Relaxed structures: Zn0.25Cd0.3125Mg0.4375S/ZnS0.625Se0.375 on Zn0.6875Cd0.3125S(001)

Each layer is strained to the substrate's lattice, and an alloy is one quasirandom cell.

Bulk Zn0.25Cd0.3125Mg0.4375S, strained in its (001) plane (5 Cd, 7 Mg, 16 S and 4 Zn atoms), relaxed in r2SCAN+rVV10:
32
Lattice="7.8135 0 0 0 7.8135 0 0 0 11.6163" pbc="T T T"
Zn 0.005 0.004 0.789
Zn 3.908 0.002 0.79
Cd 0.006 3.925 0.803
Mg 3.89 3.924 0.797
S 1.957 0.04 2.138
S 5.864 7.808 2.103
S 2.021 3.855 2.313
S 5.782 3.915 2.267
Zn 1.989 1.901 3.6
Mg 5.837 1.916 3.6
Mg 1.979 5.897 3.624
Mg 5.833 5.9 3.62
S 0.057 1.997 4.929
S 3.861 1.879 5.045
S 7.81 5.79 4.99
S 3.908 5.91 5.102
Zn 3.903 0 6.446
Cd 7.803 0.006 6.461
Mg 0.002 3.88 6.48
Mg 3.908 3.883 6.48
S 2.067 0.002 7.862
S 1.954 3.906 7.912
S 5.863 3.965 7.943
S 5.734 7.771 7.896
Cd 5.828 1.935 9.447
Mg 5.831 5.896 9.444
Cd 1.987 1.927 9.464
Cd 1.982 5.889 9.473
S 7.757 5.984 10.949
S 7.813 1.85 10.994
S 3.966 5.919 11.026
S 3.91 1.912 11.076

A superlattice of the two layers (6 Cd, 11 Mg, 41 S, 7 Se and 31 Zn atoms), relaxed in r2SCAN:
96
Lattice="7.8135 0 0 0 7.8135 0 0 0 33.6431" pbc="T T T"
Zn 0.014 0.025 0.715
Zn 3.898 0.059 0.734
Mg 3.892 3.822 0.745
Cd 0.022 3.901 0.745
S 5.868 0.012 2.034
S 1.953 0.068 2.095
S 5.789 3.897 2.211
S 2.03 3.843 2.278
Zn 1.982 1.909 3.594
Mg 5.846 1.911 3.57
Mg 1.983 5.905 3.571
Mg 5.83 5.902 3.55
S 0.049 1.999 4.923
S 7.806 5.797 4.937
S 3.871 1.885 5.026
S 3.914 5.92 5.055
Zn 3.907 7.812 6.431
Mg 3.911 3.902 6.456
Mg 7.812 3.902 6.457
Cd 7.801 7.808 6.452
S 1.954 3.907 7.893
S 5.861 3.972 7.934
S 2.071 7.809 7.856
S 5.733 7.76 7.899
Cd 5.825 1.939 9.449
Cd 1.99 1.929 9.465
Cd 1.985 5.881 9.482
Mg 5.823 5.89 9.463
S 7.812 1.846 11.004
S 7.754 5.985 10.96
S 3.909 1.912 11.099
S 3.964 5.907 11.055
Zn 0.001 0.003 12.434
Cd 0.004 3.924 12.435
Zn 3.907 7.812 12.444
Mg 3.897 3.916 12.462
S 1.95 0.034 13.796
S 5.865 7.805 13.768
S 5.8 3.918 13.934
S 2.004 3.863 13.967
Zn 1.965 1.908 15.26
Mg 5.847 1.918 15.269
Mg 1.953 5.895 15.299
Mg 5.858 5.899 15.301
S 0.056 1.933 16.64
S 3.848 1.93 16.676
S 0.001 5.874 16.733
S 3.903 5.873 16.741
Zn 0.011 0.033 18.013
Zn 3.892 0.01 18.034
Zn 0.012 3.874 17.984
Zn 3.892 3.893 18.012
S 1.94 0.015 19.336
S 5.87 0.025 19.308
S 1.941 3.888 19.335
S 5.868 3.878 19.307
Zn 1.897 5.864 20.616
Zn 5.915 5.864 20.588
Zn 1.951 1.946 20.673
Zn 5.862 1.946 20.664
S 3.909 1.925 21.983
S 7.81 1.93 21.98
Se 3.914 5.882 21.993
S 7.806 5.884 21.974
Zn 7.812 3.908 23.24
Zn 3.909 3.835 23.316
Zn 7.812 0.002 23.351
Zn 3.909 0.065 23.426
S 1.931 0.022 24.717
S 5.883 0.023 24.72
Se 1.93 3.888 24.719
Se 5.884 3.887 24.722
Zn 1.886 1.895 26.139
Zn 5.929 1.894 26.14
Zn 1.951 5.923 26.072
Zn 5.864 5.923 26.073
S 0 1.94 27.531
Se 3.908 1.946 27.522
Se 0 5.869 27.531
Se 3.908 5.868 27.526
Zn 7.812 0.061 28.925
Zn 7.813 3.841 28.92
Zn 3.91 0.002 28.982
Zn 3.91 3.904 28.988
S 1.939 0.018 30.241
S 5.877 0.015 30.252
S 1.932 3.886 30.279
S 5.884 3.89 30.289
Zn 1.89 5.882 31.54
Zn 1.957 1.927 31.607
Zn 5.859 1.928 31.616
Zn 5.924 5.882 31.563
S 0.006 1.857 32.908
S 3.904 1.897 32.923
Se 3.894 5.899 32.942
S 0.013 5.967 32.927
